Relaxed crystal structures

Ca2BiMnO6 (Cmc21), relaxed in HSE06:
{"group": "Cmc2_1", "cell": {"a": 8.886, "b": 12.006, "c": 5.513}, "sites": [["Ca", "8b", 0.1977, 0.1072, 0], ["Bi", "4a", 0, 0.411, 0.0128], ["Mn", "4a", 0, 0.184, 0.4479], ["O", "4a", 0, 0.0586, 0.3081], ["O", "4a", 0, 0.1783, 0.7512], ["O", "8b", 0.151, 0.4968, 0.7515], ["O", "8b", 0.1533, 0.2461, 0.3329]]}

Ca3Ta4O13 (R3m), relaxed in HSE06:
{"group": "R3m", "cell": {"a": 7.432, "c": 17.822}, "sites": [["Ca", "9b", 0.155, -0.155, 0.335], ["Ta", "3a", 0, 0, -0.0071], ["Ta", "9b", -0.1665, 0.1665, 0.1598], ["O", "9b", -0.1325, 0.1325, 0.0496], ["O", "9b", 0.1237, -0.1237, 0.1819], ["O", "9b", 0.1276, -0.1276, -0.0674], ["O", "9b", -0.1226, 0.1226, -0.1987], ["O", "3a", 0, 0, 0.3576]]}

Ca3Mn2Si3O12 (C2/c), relaxed in HSE06:
{"group": "C2/c", "cell": {"a": 11.933, "b": 17.145, "c": 10.404, "beta": 124.37}, "sites": [["Ca", "4e", 0, 0.128, 0.25], ["Ca", "4e", 0, 0.6306, 0.25], ["Ca", "8f", 0.0632, 0.3148, 0.1263], ["Ca", "8f", 0.187, 0.0603, 0.871], ["Mn", "4a", 0, 0, 0], ["Mn", "4b", 0, 0.5, 0], ["Mn", "4c", 0.25, 0.25, 0], ["Mn", "4d", 0.25, 0.25, 0.5], ["Si", "8f", 0.0586, 0.1837, 0.6181], ["Si", "8f", 0.1843, 0.4414, 0.3701], ["Si", "8f", 0.2454, 0.3691, 0.7418], ["O", "8f", 0.0041, 0.0932, 0.6089], ["O", "8f", 0.0567, 0.2498, 0.9157], ["O", "8f", 0.0839, 0.2053, 0.4824], ["O", "8f", 0.0892, 0.3893, 0.6052], ["O", "8f", 0.1117, 0.4923, 0.9149], ["O", "8f", 0.1391, 0.4482, 0.188], ["O", "8f", 0.1423, 0.3529, 0.3796], ["O", "8f", 0.1484, 0.0602, 0.2177], ["O", "8f", 0.1528, 0.0402, 0.5024], ["O", "8f", 0.1913, 0.2027, 0.3061], ["O", "8f", 0.1969, 0.1854, 0.7924], ["O", "8f", 0.2348, 0.3452, 0.8895]]}

Sr2Ca2Ru2O9 (P321), relaxed in HSE06:
{"group": "P321", "cell": {"a": 9.512, "c": 7.866}, "sites": [["Ca", "6g", 0.0157, 0.6784, 0.2564], ["Sr", "3f", 0.3224, 0, 0.5], ["Sr", "3e", 0.351, 0, 0], ["Ru", "2d", "1/3", "2/3", 0.0833], ["Ru", "2d", "1/3", "2/3", 0.4379], ["Ru", "2c", 0, 0, 0.326], ["O", "6g", 0.8279, 0.517, 0.0286], ["O", "6g", 0.1739, 0.0025, 0.2167], ["O", "6g", 0.1599, 0.5234, 0.2586], ["O", "6g", 0.6862, 0.1749, 0.4493], ["O", "3f", 0.8419, 0, 0.5]]}

Ca2La2Re2O9 (P321), relaxed in HSE06:
{"group": "P321", "cell": {"a": 9.699, "c": 7.684}, "sites": [["Ca", "6g", -0.0054, 0.6688, 0.2502], ["La", "3f", 0.3176, 0, 0.5], ["La", "3e", 0.3488, 0, 0], ["Re", "2d", "1/3", "2/3", 0.1125], ["Re", "2d", "1/3", "2/3", 0.4229], ["Re", "2c", 0, 0, 0.3397], ["O", "6g", 0.8216, 0.527, 0.0115], ["O", "6g", 0.1857, 0.0156, 0.2165], ["O", "6g", 0.1235, 0.5107, 0.2643], ["O", "6g", 0.7113, 0.1912, 0.4532], ["O", "3f", 0.8299, 0, 0.5]]}

Ca2La2Mn2O9 (P321), relaxed in HSE06:
{"group": "P321", "cell": {"a": 9.216, "c": 7.84}, "sites": [["Ca", "6g", 0.0115, 0.679, 0.2549], ["La", "3f", 0.3281, 0, 0.5], ["La", "3e", 0.3506, 0, 0], ["Mn", "2d", "1/3", "2/3", 0.0933], ["Mn", "2d", "1/3", "2/3", 0.4315], ["Mn", "2c", 0, 0, 0.3345], ["O", "6g", 0.8267, 0.5168, 0.0218], ["O", "6g", 0.1825, 0.0123, 0.2232], ["O", "6g", 0.1567, 0.5197, 0.258], ["O", "6g", 0.688, 0.1768, 0.4571], ["O", "3f", 0.8457, 0, 0.5]]}

Ca2Nd2Mn2O9 (P321), relaxed in HSE06:
{"group": "P321", "cell": {"a": 9.146, "c": 7.749}, "sites": [["Ca", "6g", 0.012, 0.6803, 0.2526], ["Nd", "3f", 0.3246, 0, 0.5], ["Nd", "3e", 0.3541, 0, 0], ["Mn", "2d", "1/3", "2/3", 0.0945], ["Mn", "2d", "1/3", "2/3", 0.435], ["Mn", "2c", 0, 0, 0.3321], ["O", "6g", 0.8267, 0.5178, 0.0221], ["O", "6g", 0.1842, 0.0114, 0.2214], ["O", "6g", 0.1533, 0.5181, 0.2589], ["O", "6g", 0.6925, 0.1788, 0.4539], ["O", "3f", 0.8456, 0, 0.5]]}

Ca2Y2Mn2O9 (P321), relaxed in HSE06:
{"group": "P321", "cell": {"a": 9.094, "c": 7.521}, "sites": [["Ca", "6g", 0.0099, 0.68, 0.2485], ["Y", "3f", 0.3107, 0, 0.5], ["Y", "3e", 0.3508, 0, 0], ["Mn", "2d", "1/3", "2/3", 0.0958], ["Mn", "2d", "1/3", "2/3", 0.4409], ["Mn", "2c", 0, 0, 0.3256], ["O", "6g", 0.8188, 0.5244, 0.0225], ["O", "6g", 0.1829, 0.0052, 0.2155], ["O", "6g", 0.1433, 0.5185, 0.2607], ["O", "6g", 0.719, 0.1954, 0.4472], ["O", "3f", 0.8465, 0, 0.5]]}

Ca2Nd2Mn2O9 (P21/c), relaxed in HSE06:
{"group": "P2_1/c", "cell": {"a": 9.587, "b": 5.457, "c": 16.835, "beta": 125.9}, "sites": [["Ca", "2a", 0, 0, 0], ["Ca", "2d", 0.5, 0, 0.5], ["Ca", "4e", 0.2475, 0.9908, 0.2668], ["Nd", "4e", 0.243, 0.9882, 0.9285], ["Nd", "4e", 0.2573, 0.9845, 0.6081], ["Mn", "4e", 0.9967, 0.0093, 0.3288], ["Mn", "4e", 0.5038, 0.0036, 0.167], ["O", "4e", 0.2755, 0.0963, 0.0822], ["O", "4e", 0.2238, 0.0921, 0.3966], ["O", "4e", 0.2521, 0.087, 0.7436], ["O", "4e", 0.047, 0.6772, 0.937], ["O", "4e", 0.044, 0.7077, 0.2795], ["O", "4e", 0.0498, 0.726, 0.6241], ["O", "4e", 0.4509, 0.7331, 0.0896], ["O", "4e", 0.448, 0.6763, 0.4071], ["O", "4e", 0.4548, 0.7016, 0.7501]]}
